Relaxed structures from a DFT study of these cases:
- HfCl4 adsorbed on a full inhibitor layer of (dimethylamino)trimethylsilane (bound by SiMe3(NMe2) → SiC5H14N* + ½ H2; 2.0 per nm²) on bare Cu(100)
- the reaction HfCl4 → HfCl3* + Cl* at a full inhibitor layer of (dimethylamino)trimethylsilane (bound by SiMe3(NMe2) → SiC5H14N* + ½ H2; 2.0 per nm²) on bare Cu(100)
- HfCl4 adsorbed on a full inhibitor layer of (dimethylamino)trimethylsilane (bound by SiMe3(NMe2) → SiC5H14N* + ½ H2; 2.0 per nm²), less one molecule per cell, on bare Cu(100)
- the reaction HfCl4 → HfCl3* + Cl* at a full inhibitor layer of (dimethylamino)trimethylsilane (bound by SiMe3(NMe2) → SiC5H14N* + ½ H2; 2.0 per nm²), less one molecule per cell, on bare Cu(100)

They can include metastable forms and reference structures, such as a clean host or a free molecule. Learned potentials proposed many of the starting structures, and made any amorphous part.

A slab (C10Cl4Cu64H28HfN2Si2), relaxed in r2SCAN+rVV10 with the first 32 atoms held:
111
Lattice="10.07 0 0 0 10.07 0 0 0 25" pbc="T T F"
Cu 1.259 1.259 6
Cu 3.776 1.259 6
Cu 6.294 1.259 6
Cu 8.811 1.259 6
Cu 1.259 3.776 6
Cu 3.776 3.776 6
Cu 6.294 3.776 6
Cu 8.811 3.776 6
Cu 1.259 6.294 6
Cu 3.776 6.294 6
Cu 6.294 6.294 6
Cu 8.811 6.294 6
Cu 1.259 8.811 6
Cu 3.776 8.811 6
Cu 6.294 8.811 6
Cu 8.811 8.811 6
Cu 0 0 7.78
Cu 2.518 0 7.78
Cu 5.035 0 7.78
Cu 7.552 0 7.78
Cu 0 2.518 7.78
Cu 2.518 2.518 7.78
Cu 5.035 2.518 7.78
Cu 7.552 2.518 7.78
Cu 0 5.035 7.78
Cu 2.518 5.035 7.78
Cu 5.035 5.035 7.78
Cu 7.552 5.035 7.78
Cu 0 7.552 7.78
Cu 2.518 7.552 7.78
Cu 5.035 7.552 7.78
Cu 7.552 7.552 7.78
Cu 1.27 1.264 9.535
Cu 8.798 1.271 9.537
Cu 3.806 1.264 9.603
Cu 6.255 1.274 9.593
Cu 3.804 3.734 9.589
Cu 1.23 3.811 9.568
Cu 6.297 3.758 9.626
Cu 8.801 3.799 9.555
Cu 1.212 6.308 9.605
Cu 3.793 6.294 9.559
Cu 6.31 6.27 9.593
Cu 8.833 6.313 9.588
Cu 1.241 8.79 9.575
Cu 3.796 8.804 9.575
Cu 6.275 8.805 9.566
Cu 8.836 8.798 9.574
Cu 0.004 0.069 11.25
Cu 2.517 5.035 11.236
Cu 7.537 7.586 11.243
Cu 7.556 0.013 11.253
Cu 2.468 2.517 11.257
Cu 7.566 2.488 11.288
Cu 10.06 2.515 11.259
Cu 5.038 5.009 11.277
Cu 2.538 7.549 11.261
Cu 5.04 10.025 11.342
Cu 2.515 10.059 11.257
Cu 7.595 5.036 11.386
Cu 10.053 5.032 11.423
Cu 5.037 7.531 11.399
Cu 0.028 7.631 11.499
Cu 5.051 2.429 11.572
C 8.955 5.064 13.149
H 4.234 4.563 13.248
H 2.623 2.789 13.315
H 7.931 5.454 13.35
H 2.304 5.714 13.429
H 8.662 9.419 13.503
H 8.961 4.049 13.558
N 10.001 7.785 13.607
H 7.884 2.114 13.661
N 4.697 2.563 13.707
Cl 4.972 7.068 13.734
H 7.878 7.835 13.659
H 0.964 9.623 13.717
H 6.387 9.656 13.673
H 3.114 1.146 13.79
H 4.642 9.768 13.776
H 5.889 4.304 13.861
H 1.998 8.192 13.874
C 3.292 2.206 13.975
C 4.848 4 13.968
C 8.735 8.437 13.99
C 1.028 8.614 14.145
C 1.732 5.531 14.348
Si 10.034 6.095 14.257
C 5.568 9.915 14.361
H 1.742 4.456 14.54
C 7.52 2.16 14.698
Si 5.75 1.608 14.85
H 3.002 2.447 15.006
H 4.501 4.293 14.965
H 7.672 3.169 15.088
H 8.67 8.583 15.074
H 2.262 6.018 15.171
H 0.967 8.697 15.236
H 8.136 1.477 15.292
Hf 5.34 8.296 15.895
C 9.419 6.115 16.018
H 8.359 6.343 16.124
H 9.576 5.123 16.452
C 5.167 2.047 16.572
H 9.984 6.823 16.632
H 5.143 3.129 16.72
Cl 5.767 6.061 16.693
H 4.184 1.643 16.821
Cl 3.289 8.878 16.812
Cl 7.079 9.19 17.205
H 5.872 1.641 17.298

A slab (C10Cu64H28N2Si2), relaxed in r2SCAN+rVV10 with the first 32 atoms held:
106
Lattice="10.07 0 0 0 10.07 0 0 0 25" pbc="T T F"
Cu 1.259 1.259 6
Cu 3.776 1.259 6
Cu 6.294 1.259 6
Cu 8.811 1.259 6
Cu 1.259 3.776 6
Cu 3.776 3.776 6
Cu 6.294 3.776 6
Cu 8.811 3.776 6
Cu 1.259 6.294 6
Cu 3.776 6.294 6
Cu 6.294 6.294 6
Cu 8.811 6.294 6
Cu 1.259 8.811 6
Cu 3.776 8.811 6
Cu 6.294 8.811 6
Cu 8.811 8.811 6
Cu 0 0 7.78
Cu 2.518 0 7.78
Cu 5.035 0 7.78
Cu 7.552 0 7.78
Cu 0 2.518 7.78
Cu 2.518 2.518 7.78
Cu 5.035 2.518 7.78
Cu 7.552 2.518 7.78
Cu 0 5.035 7.78
Cu 2.518 5.035 7.78
Cu 5.035 5.035 7.78
Cu 7.552 5.035 7.78
Cu 0 7.552 7.78
Cu 2.518 7.552 7.78
Cu 5.035 7.552 7.78
Cu 7.552 7.552 7.78
Cu 1.275 1.26 9.537
Cu 8.796 1.26 9.536
Cu 3.778 6.299 9.545
Cu 6.275 8.832 9.55
Cu 3.816 1.257 9.618
Cu 6.24 1.262 9.602
Cu 3.802 3.742 9.588
Cu 1.238 3.813 9.57
Cu 6.289 3.759 9.617
Cu 8.804 3.795 9.551
Cu 1.21 6.297 9.611
Cu 6.318 6.272 9.571
Cu 8.84 6.3 9.59
Cu 1.245 8.78 9.585
Cu 3.793 8.833 9.566
Cu 8.833 8.786 9.578
Cu 7.577 0.002 11.246
Cu 7.512 7.562 11.23
Cu 0.01 0.05 11.251
Cu 2.461 2.522 11.255
Cu 7.558 2.486 11.261
Cu 10.056 2.498 11.255
Cu 2.538 5.042 11.26
Cu 5.043 5.071 11.28
Cu 2.542 7.539 11.265
Cu 5.028 7.534 11.294
Cu 2.507 10.06 11.265
Cu 0.002 5.005 11.429
Cu 7.586 5.029 11.377
Cu 5.023 2.537 11.524
Cu 0.008 7.601 11.5
Cu 5.067 10.022 11.49
C 9.005 4.933 13.161
H 7.951 5.262 13.318
H 2.691 3.078 13.378
H 7.906 1.707 13.504
H 8.414 9.239 13.469
C 5.175 9.699 13.454
H 9.045 3.909 13.552
H 2.291 5.757 13.611
H 7.744 7.61 13.648
H 2.965 1.342 13.653
N 4.715 2.534 13.69
H 4.523 4.634 13.729
N 9.86 7.716 13.674
H 5.886 8.898 13.685
H 4.193 9.331 13.782
H 0.687 9.619 13.804
H 1.815 8.265 13.938
C 3.28 2.345 13.954
H 6.164 4.036 14.01
C 8.54 8.282 13.99
C 5.112 3.848 14.219
C 0.821 8.614 14.223
Si 9.968 6.029 14.298
Si 5.614 1.14 14.408
C 7.424 1.605 14.486
C 1.698 5.603 14.52
H 1.78 4.55 14.798
H 7.973 0.84 15.04
H 3.041 2.491 15.018
H 7.554 2.546 15.026
H 8.417 8.448 15.069
H 4.937 3.922 15.303
H 2.145 6.192 15.326
H 0.757 8.683 15.319
C 9.209 5.991 16.021
H 8.128 6.142 16.006
C 5.065 0.996 16.206
H 4.031 0.659 16.298
H 9.393 5.007 16.46
H 5.692 0.251 16.704
H 9.647 6.734 16.695
H 5.17 1.931 16.764

A slab (C10Cl4Cu64H28HfN2Si2), relaxed in r2SCAN+rVV10 with the first 32 atoms held:
111
Lattice="10.07 0 0 0 10.07 0 0 0 25" pbc="T T F"
Cu 1.259 1.259 6
Cu 3.776 1.259 6
Cu 6.294 1.259 6
Cu 8.811 1.259 6
Cu 1.259 3.776 6
Cu 3.776 3.776 6
Cu 6.294 3.776 6
Cu 8.811 3.776 6
Cu 1.259 6.294 6
Cu 3.776 6.294 6
Cu 6.294 6.294 6
Cu 8.811 6.294 6
Cu 1.259 8.811 6
Cu 3.776 8.811 6
Cu 6.294 8.811 6
Cu 8.811 8.811 6
Cu 0 0 7.78
Cu 2.518 0 7.78
Cu 5.035 0 7.78
Cu 7.552 0 7.78
Cu 0 2.518 7.78
Cu 2.518 2.518 7.78
Cu 5.035 2.518 7.78
Cu 7.552 2.518 7.78
Cu 0 5.035 7.78
Cu 2.518 5.035 7.78
Cu 5.035 5.035 7.78
Cu 7.552 5.035 7.78
Cu 0 7.552 7.78
Cu 2.518 7.552 7.78
Cu 5.035 7.552 7.78
Cu 7.552 7.552 7.78
Cu 8.815 1.271 9.536
Cu 3.773 6.284 9.539
Cu 1.295 1.282 9.58
Cu 3.778 1.261 9.615
Cu 6.26 1.253 9.574
Cu 3.781 3.74 9.587
Cu 1.263 3.793 9.601
Cu 6.322 3.778 9.587
Cu 8.823 3.803 9.56
Cu 1.202 6.288 9.606
Cu 6.326 6.265 9.572
Cu 8.83 6.313 9.601
Cu 1.23 8.797 9.592
Cu 3.769 8.822 9.561
Cu 6.272 8.819 9.559
Cu 8.817 8.79 9.574
Cu 2.496 7.522 11.243
Cu 7.57 0.013 11.253
Cu 10.061 0.069 11.258
Cu 5.065 2.532 11.344
Cu 7.565 2.479 11.273
Cu 10.044 2.524 11.278
Cu 2.568 5.042 11.271
Cu 5.07 5.039 11.284
Cu 5.006 7.502 11.264
Cu 7.478 7.563 11.259
Cu 2.492 10.035 11.314
Cu 2.513 2.521 11.426
Cu 0.023 5.04 11.434
Cu 7.614 5.017 11.393
Cu 5.071 10.059 11.359
Cu 10.022 7.649 11.507
C 9.2 4.952 13.24
H 5.154 3.319 13.348
H 8.115 5.096 13.421
H 2.361 6.664 13.411
H 7.597 7.387 13.498
H 8 9.121 13.491
Cl 4.11 9.394 13.496
H 9.415 3.941 13.614
N 9.68 7.833 13.617
H 6.511 2.201 13.749
H 0.176 9.871 13.708
Cl 2.359 2.272 13.791
C 8.271 8.146 13.92
H 2.205 5.028 14.039
H 1.49 8.731 14.032
C 5.597 2.674 14.131
C 1.908 6.066 14.213
C 0.431 8.918 14.193
Si 0.045 6.205 14.261
H 4.776 5.733 14.807
H 6.509 5.951 15.007
H 8.09 8.204 15
Hf 4.223 1.184 15.148
H 2.349 6.405 15.156
H 0.248 9.035 15.268
C 5.62 5.506 15.463
Si 5.903 3.67 15.652
H 8.326 3.667 15.789
H 3.068 4.125 15.755
Cl 6.06 0.025 16.126
C 9.646 6.165 16.079
H 8.57 6.169 16.258
H 5.462 6.016 16.417
C 7.539 3.322 16.464
H 10.049 5.256 16.533
H 7.689 2.255 16.629
H 0.015 7.015 16.611
Cl 2.492 0.479 16.683
N 4.568 2.951 16.692
C 3.356 3.802 16.752
H 2.532 3.23 17.182
H 7.661 3.846 17.414
H 3.54 4.688 17.368
H 5.811 1.943 18.081
C 4.93 2.578 18.075
H 4.102 2.029 18.528
H 5.126 3.477 18.671

A slab (C10Cl4Cu64H28HfN2Si2), relaxed in r2SCAN+rVV10 with the first 32 atoms held:
111
Lattice="10.07 0 0 0 10.07 0 0 0 25" pbc="T T F"
Cu 1.259 1.259 6
Cu 3.776 1.259 6
Cu 6.294 1.259 6
Cu 8.811 1.259 6
Cu 1.259 3.776 6
Cu 3.776 3.776 6
Cu 6.294 3.776 6
Cu 8.811 3.776 6
Cu 1.259 6.294 6
Cu 3.776 6.294 6
Cu 6.294 6.294 6
Cu 8.811 6.294 6
Cu 1.259 8.811 6
Cu 3.776 8.811 6
Cu 6.294 8.811 6
Cu 8.811 8.811 6
Cu 0 0 7.78
Cu 2.518 0 7.78
Cu 5.035 0 7.78
Cu 7.552 0 7.78
Cu 0 2.518 7.78
Cu 2.518 2.518 7.78
Cu 5.035 2.518 7.78
Cu 7.552 2.518 7.78
Cu 0 5.035 7.78
Cu 2.518 5.035 7.78
Cu 5.035 5.035 7.78
Cu 7.552 5.035 7.78
Cu 0 7.552 7.78
Cu 2.518 7.552 7.78
Cu 5.035 7.552 7.78
Cu 7.552 7.552 7.78
Cu 3.78 1.246 9.547
Cu 1.252 1.253 9.549
Cu 3.787 3.795 9.531
Cu 3.771 8.812 9.537
Cu 6.28 1.246 9.555
Cu 8.828 1.276 9.57
Cu 1.221 3.826 9.597
Cu 6.323 3.783 9.575
Cu 8.834 3.767 9.591
Cu 1.25 6.285 9.626
Cu 3.75 6.29 9.576
Cu 6.339 6.291 9.613
Cu 8.801 6.292 9.6
Cu 1.255 8.82 9.575
Cu 6.302 8.783 9.581
Cu 8.791 8.792 9.592
Cu 2.537 2.555 11.194
Cu 7.535 0.013 11.265
Cu 10.029 0.007 11.31
Cu 2.5 0.08 11.314
Cu 5.035 2.516 11.293
Cu 7.54 2.471 11.282
Cu 5.058 5.011 11.256
Cu 2.497 7.542 11.332
Cu 5.024 7.528 11.25
Cu 10.058 7.584 11.289
Cu 5.06 10.066 11.3
Cu 0.058 2.535 11.392
Cu 2.506 4.99 11.405
Cu 7.579 4.973 11.392
Cu 10.028 5.061 11.505
Cu 7.525 7.57 11.515
Cl 3.299 8.91 13.102
C 8.858 5.03 13.215
H 7.866 4.526 13.313
H 0.411 8.182 13.374
Cl 0.352 1.347 13.596
H 4.639 2.819 13.595
H 5.261 7.379 13.591
N 7.378 7.518 13.646
H 9.483 4.282 13.728
Cl 2.972 5.391 13.731
H 3.955 1.202 13.808
Hf 2.109 3.117 13.815
H 6.09 5.828 13.769
H 6.484 9.424 13.754
H 8.257 9.441 13.833
C 6.111 6.879 14.063
C 7.363 8.904 14.153
C 3.991 2.205 14.263
Si 8.768 6.548 14.281
C 0.192 7.652 14.314
H 6.973 1.561 14.522
H 1.08 7.066 14.559
H 5.971 6.948 15.15
H 0.077 8.423 15.082
H 7.008 3.16 15.244
H 7.304 8.935 15.25
C 6.738 2.117 15.436
H 5.222 4.699 15.833
H 4.77 9.601 15.789
Si 4.921 1.98 15.889
Cl 1.165 3.548 15.948
C 8.401 6.095 16.06
H 7.392 1.761 16.238
H 7.615 5.344 16.16
C 4.489 0.282 16.533
H 9.308 5.674 16.501
H 3.414 0.179 16.701
H 8.117 6.966 16.658
C 4.743 4.562 16.806
H 3.786 5.103 16.775
N 4.554 3.158 17.087
H 5.008 0.047 17.465
H 5.379 5.045 17.563
C 3.872 2.924 18.34
H 2.888 3.411 18.361
H 3.723 1.858 18.508
H 4.458 3.319 19.182

A slab (C10Cl4Cu64H28HfN2Si2), relaxed in r2SCAN+rVV10 with the first 32 atoms held:
111
Lattice="10.07 0 0 0 10.07 0 0 0 25" pbc="T T F"
Cu 1.259 1.259 6
Cu 3.776 1.259 6
Cu 6.294 1.259 6
Cu 8.811 1.259 6
Cu 1.259 3.776 6
Cu 3.776 3.776 6
Cu 6.294 3.776 6
Cu 8.811 3.776 6
Cu 1.259 6.294 6
Cu 3.776 6.294 6
Cu 6.294 6.294 6
Cu 8.811 6.294 6
Cu 1.259 8.811 6
Cu 3.776 8.811 6
Cu 6.294 8.811 6
Cu 8.811 8.811 6
Cu 0 0 7.78
Cu 2.518 0 7.78
Cu 5.035 0 7.78
Cu 7.552 0 7.78
Cu 0 2.518 7.78
Cu 2.518 2.518 7.78
Cu 5.035 2.518 7.78
Cu 7.552 2.518 7.78
Cu 0 5.035 7.78
Cu 2.518 5.035 7.78
Cu 5.035 5.035 7.78
Cu 7.552 5.035 7.78
Cu 0 7.552 7.78
Cu 2.518 7.552 7.78
Cu 5.035 7.552 7.78
Cu 7.552 7.552 7.78
Cu 3.759 8.816 9.53
Cu 1.263 1.247 9.562
Cu 3.802 1.244 9.562
Cu 6.273 1.28 9.584
Cu 8.828 1.282 9.562
Cu 1.244 3.788 9.594
Cu 3.801 3.773 9.557
Cu 6.332 3.787 9.601
Cu 8.844 3.774 9.59
Cu 1.246 6.264 9.591
Cu 3.759 6.279 9.561
Cu 6.328 6.313 9.624
Cu 8.786 6.306 9.572
Cu 1.255 8.816 9.563
Cu 6.288 8.8 9.589
Cu 8.763 8.792 9.572
Cu 2.554 2.487 11.232
Cu 5.062 0.014 11.307
Cu 7.559 0.037 11.271
Cu 7.581 2.494 11.288
Cu 5.079 5.044 11.258
Cu 2.432 7.492 11.281
Cu 4.976 7.547 11.28
Cu 10.019 7.589 11.255
Cu 10.036 10.067 11.261
Cu 2.493 0.062 11.367
Cu 0.065 2.478 11.408
Cu 5.012 2.529 11.436
Cu 2.547 4.96 11.377
Cu 7.629 5.034 11.413
Cu 10.055 5.077 11.384
Cu 7.462 7.614 11.533
Cl 3.475 8.643 12.977
C 8.908 5.153 13.147
H 0.192 8.483 13.335
H 9.879 4.69 13.407
H 8.206 4.376 13.496
Cl 2.603 5.238 13.719
H 5.187 7.097 13.703
N 7.273 7.518 13.693
Hf 2.886 2.742 13.823
Cl 5.37 2.939 13.822
H 6.222 5.674 13.829
H 6.21 9.333 13.876
H 7.972 9.506 13.896
Cl 0.49 2.261 14.03
C 6.11 6.716 14.136
Si 8.754 6.647 14.222
C 0.097 7.864 14.241
C 7.141 8.883 14.233
H 1.05 7.349 14.375
H 4.153 0.411 14.805
H 2.399 0.204 15.011
C 3.225 0.914 15.082
H 10.036 8.558 15.078
H 6.007 6.752 15.228
H 7.118 8.881 15.333
C 8.507 6.119 16.012
H 7.799 5.293 16.108
H 3.85 5.412 16.077
N 3.028 3.476 16.215
H 5.048 4.12 16.207
H 1.545 4.97 16.189
H 9.463 5.777 16.416
H 0.923 3.343 16.478
C 4.075 4.457 16.555
H 8.164 6.942 16.646
Si 3.365 1.746 16.7
H 5.843 1.905 16.692
C 1.744 4.023 16.695
C 5.08 1.661 17.434
H 1.091 1.188 17.546
H 4.118 4.614 17.64
H 5.26 0.634 17.762
H 1.779 4.207 17.775
C 2.097 1.222 17.969
H 2.344 0.211 18.304
H 5.217 2.315 18.298
H 2.077 1.868 18.85

A slab (C10Cl4Cu64H28HfN2Si2), relaxed in r2SCAN+rVV10 with the first 32 atoms held:
111
Lattice="10.07 0 0 0 10.07 0 0 0 25" pbc="T T F"
Cu 1.259 1.259 6
Cu 3.776 1.259 6
Cu 6.294 1.259 6
Cu 8.811 1.259 6
Cu 1.259 3.776 6
Cu 3.776 3.776 6
Cu 6.294 3.776 6
Cu 8.811 3.776 6
Cu 1.259 6.294 6
Cu 3.776 6.294 6
Cu 6.294 6.294 6
Cu 8.811 6.294 6
Cu 1.259 8.811 6
Cu 3.776 8.811 6
Cu 6.294 8.811 6
Cu 8.811 8.811 6
Cu 0 0 7.78
Cu 2.518 0 7.78
Cu 5.035 0 7.78
Cu 7.552 0 7.78
Cu 0 2.518 7.78
Cu 2.518 2.518 7.78
Cu 5.035 2.518 7.78
Cu 7.552 2.518 7.78
Cu 0 5.035 7.78
Cu 2.518 5.035 7.78
Cu 5.035 5.035 7.78
Cu 7.552 5.035 7.78
Cu 0 7.552 7.78
Cu 2.518 7.552 7.78
Cu 5.035 7.552 7.78
Cu 7.552 7.552 7.78
Cu 8.817 1.27 9.533
Cu 3.773 6.293 9.546
Cu 6.264 1.246 9.57
Cu 1.292 1.284 9.568
Cu 3.785 1.253 9.605
Cu 3.779 3.746 9.582
Cu 1.264 3.796 9.606
Cu 6.323 3.778 9.583
Cu 8.82 3.799 9.555
Cu 1.201 6.293 9.613
Cu 6.314 6.266 9.582
Cu 8.827 6.303 9.597
Cu 1.236 8.806 9.594
Cu 3.768 8.831 9.577
Cu 6.273 8.809 9.555
Cu 8.82 8.783 9.57
Cu 7.572 0.009 11.242
Cu 10.053 0.059 11.25
Cu 5.075 2.526 11.322
Cu 7.573 2.475 11.269
Cu 10.061 2.515 11.269
Cu 5.054 5.024 11.289
Cu 2.554 5.054 11.278
Cu 2.503 7.547 11.255
Cu 5 7.495 11.294
Cu 7.49 7.558 11.254
Cu 2.489 10.063 11.329
Cu 2.536 2.546 11.408
Cu 7.595 5.01 11.395
Cu 10.066 5.023 11.435
Cu 5.062 10.05 11.364
Cu 10.037 7.626 11.496
C 9.062 4.916 13.207
H 5.218 2.973 13.377
H 7.989 5.13 13.397
H 2.331 6.382 13.423
H 7.609 7.439 13.508
H 8.117 9.145 13.481
Cl 2.561 1.591 13.644
H 9.212 3.892 13.577
N 9.718 7.759 13.595
Cl 4.779 9.006 13.6
H 0.319 9.759 13.731
H 6.669 2.011 13.824
C 8.334 8.159 13.915
H 2.018 4.755 14.015
H 1.588 8.55 13.967
C 5.714 2.41 14.19
C 1.817 5.813 14.209
Si 10.043 6.107 14.24
C 0.543 8.782 14.176
H 4.632 5.424 14.693
H 6.333 5.775 14.956
H 8.169 8.234 14.996
Hf 4.481 0.804 15.198
H 2.275 6.087 15.164
H 0.408 8.869 15.26
C 5.458 5.287 15.396
H 3.024 3.626 15.474
Si 5.859 3.484 15.677
H 8.264 3.631 15.94
C 9.557 6.117 16.054
H 8.481 6.171 16.224
H 5.22 5.827 16.316
Cl 6.318 9.988 16.417
C 3.232 3.41 16.52
H 9.921 5.205 16.534
Cl 2.708 0.022 16.642
C 7.46 3.307 16.605
H 10.026 6.96 16.571
N 4.52 2.691 16.651
H 7.661 2.274 16.888
H 2.424 2.789 16.911
H 3.26 4.355 17.072
H 7.497 3.933 17.499
C 4.773 2.458 18.085
H 5.708 1.923 18.223
H 3.964 1.856 18.502
H 4.818 3.412 18.624

A slab (C5Cl4Cu64H14HfNSi), relaxed in r2SCAN+rVV10 with the first 32 atoms held:
90
Lattice="10.07 0 0 0 10.07 0 0 0 22.5" pbc="T T F"
Cu 1.259 1.259 6
Cu 3.776 1.259 6
Cu 6.294 1.259 6
Cu 8.811 1.259 6
Cu 1.259 3.776 6
Cu 3.776 3.776 6
Cu 6.294 3.776 6
Cu 8.811 3.776 6
Cu 1.259 6.294 6
Cu 3.776 6.294 6
Cu 6.294 6.294 6
Cu 8.811 6.294 6
Cu 1.259 8.811 6
Cu 3.776 8.811 6
Cu 6.294 8.811 6
Cu 8.811 8.811 6
Cu 0 0 7.78
Cu 2.518 0 7.78
Cu 5.035 0 7.78
Cu 7.552 0 7.78
Cu 0 2.518 7.78
Cu 2.518 2.518 7.78
Cu 5.035 2.518 7.78
Cu 7.552 2.518 7.78
Cu 0 5.035 7.78
Cu 2.518 5.035 7.78
Cu 5.035 5.035 7.78
Cu 7.552 5.035 7.78
Cu 0 7.552 7.78
Cu 2.518 7.552 7.78
Cu 5.035 7.552 7.78
Cu 7.552 7.552 7.78
Cu 3.741 1.218 9.54
Cu 6.316 1.218 9.532
Cu 3.753 3.798 9.542
Cu 1.273 1.297 9.57
Cu 8.8 1.294 9.567
Cu 1.258 3.801 9.604
Cu 6.361 3.807 9.581
Cu 8.815 3.787 9.585
Cu 6.301 6.246 9.609
Cu 1.221 6.302 9.609
Cu 3.795 6.278 9.573
Cu 8.828 6.31 9.591
Cu 1.237 8.796 9.583
Cu 3.782 8.808 9.577
Cu 6.265 8.806 9.569
Cu 8.821 8.799 9.573
Cu 5.028 2.497 11.051
Cu 10.068 0.077 11.247
Cu 10.064 2.53 11.287
Cu 2.55 5.056 11.291
Cu 2.528 7.546 11.272
Cu 5.014 7.513 11.296
Cu 7.491 7.561 11.251
Cu 2.491 10.049 11.281
Cu 7.568 10.05 11.258
Cu 5.031 0.006 11.409
Cu 2.553 2.518 11.424
Cu 7.491 2.46 11.421
Cu 5.08 4.964 11.443
Cu 7.648 5.044 11.418
Cu 0.033 5.054 11.417
Cu 10.046 7.658 11.5
C 9.096 5.044 13.169
H 8.019 5.23 13.384
H 8.247 9.348 13.446
Hf 5.013 2.32 13.46
H 2.332 6.189 13.5
H 9.261 4.034 13.566
H 7.663 7.675 13.618
N 9.783 7.894 13.616
H 0.491 9.858 13.724
Cl 7.405 2.133 13.929
Cl 2.6 2.345 13.906
C 8.432 8.388 13.946
H 1.706 8.583 13.881
Cl 4.915 9.96 13.857
Cl 5.134 4.707 13.97
C 0.688 8.867 14.152
Si 10.014 6.222 14.268
C 1.773 5.915 14.405
H 1.958 4.854 14.583
H 8.313 8.547 15.025
H 2.211 6.472 15.238
H 0.614 8.95 15.245
H 8.207 6.232 16.003
C 9.297 6.162 16
H 9.563 5.203 16.452
H 9.695 6.949 16.647

A slab (C5Cu64H14NSi), relaxed in r2SCAN+rVV10 with the first 32 atoms held:
85
Lattice="10.07 0 0 0 10.07 0 0 0 25" pbc="T T F"
Cu 1.259 1.259 6
Cu 3.776 1.259 6
Cu 6.294 1.259 6
Cu 8.811 1.259 6
Cu 1.259 3.776 6
Cu 3.776 3.776 6
Cu 6.294 3.776 6
Cu 8.811 3.776 6
Cu 1.259 6.294 6
Cu 3.776 6.294 6
Cu 6.294 6.294 6
Cu 8.811 6.294 6
Cu 1.259 8.811 6
Cu 3.776 8.811 6
Cu 6.294 8.811 6
Cu 8.811 8.811 6
Cu 0 0 7.78
Cu 2.518 0 7.78
Cu 5.035 0 7.78
Cu 7.552 0 7.78
Cu 0 2.518 7.78
Cu 2.518 2.518 7.78
Cu 5.035 2.518 7.78
Cu 7.552 2.518 7.78
Cu 0 5.035 7.78
Cu 2.518 5.035 7.78
Cu 5.035 5.035 7.78
Cu 7.552 5.035 7.78
Cu 0 7.552 7.78
Cu 2.518 7.552 7.78
Cu 5.035 7.552 7.78
Cu 7.552 7.552 7.78
Cu 8.807 1.26 9.549
Cu 1.27 1.261 9.553
Cu 3.78 1.261 9.568
Cu 6.28 1.261 9.559
Cu 1.241 3.801 9.588
Cu 3.778 3.77 9.564
Cu 6.312 3.785 9.588
Cu 8.809 3.786 9.562
Cu 1.22 6.296 9.626
Cu 3.774 6.292 9.556
Cu 6.317 6.273 9.581
Cu 8.832 6.305 9.603
Cu 1.243 8.786 9.595
Cu 3.776 8.818 9.563
Cu 6.29 8.816 9.556
Cu 8.833 8.786 9.592
Cu 0.001 0.039 11.272
Cu 2.52 0.005 11.294
Cu 7.55 0.009 11.277
Cu 0.005 2.486 11.28
Cu 2.514 2.516 11.301
Cu 5.031 2.518 11.306
Cu 7.543 2.478 11.283
Cu 2.533 5.03 11.291
Cu 5.041 5.037 11.296
Cu 5.035 7.547 11.297
Cu 2.56 7.553 11.284
Cu 7.508 7.579 11.273
Cu 5.035 10.067 11.304
Cu 7.569 5.027 11.393
Cu 10.044 4.993 11.422
Cu 0.02 7.595 11.514
C 8.922 4.926 13.137
H 7.906 5.334 13.343
H 8.903 3.899 13.524
H 2.361 5.704 13.507
H 8.712 9.304 13.638
N 10.012 7.634 13.667
H 7.889 7.743 13.735
H 1.011 9.447 13.834
H 2.025 8.003 13.854
C 8.764 8.304 14.083
H 1.749 4.226 14.237
Si 10.031 5.918 14.238
C 1.075 8.417 14.199
C 1.728 5.317 14.316
H 8.707 8.403 15.174
H 2.197 5.598 15.263
H 1.067 8.437 15.299
C 9.385 5.888 16.002
H 8.314 6.09 16.061
H 9.552 4.89 16.415
H 9.904 6.598 16.651
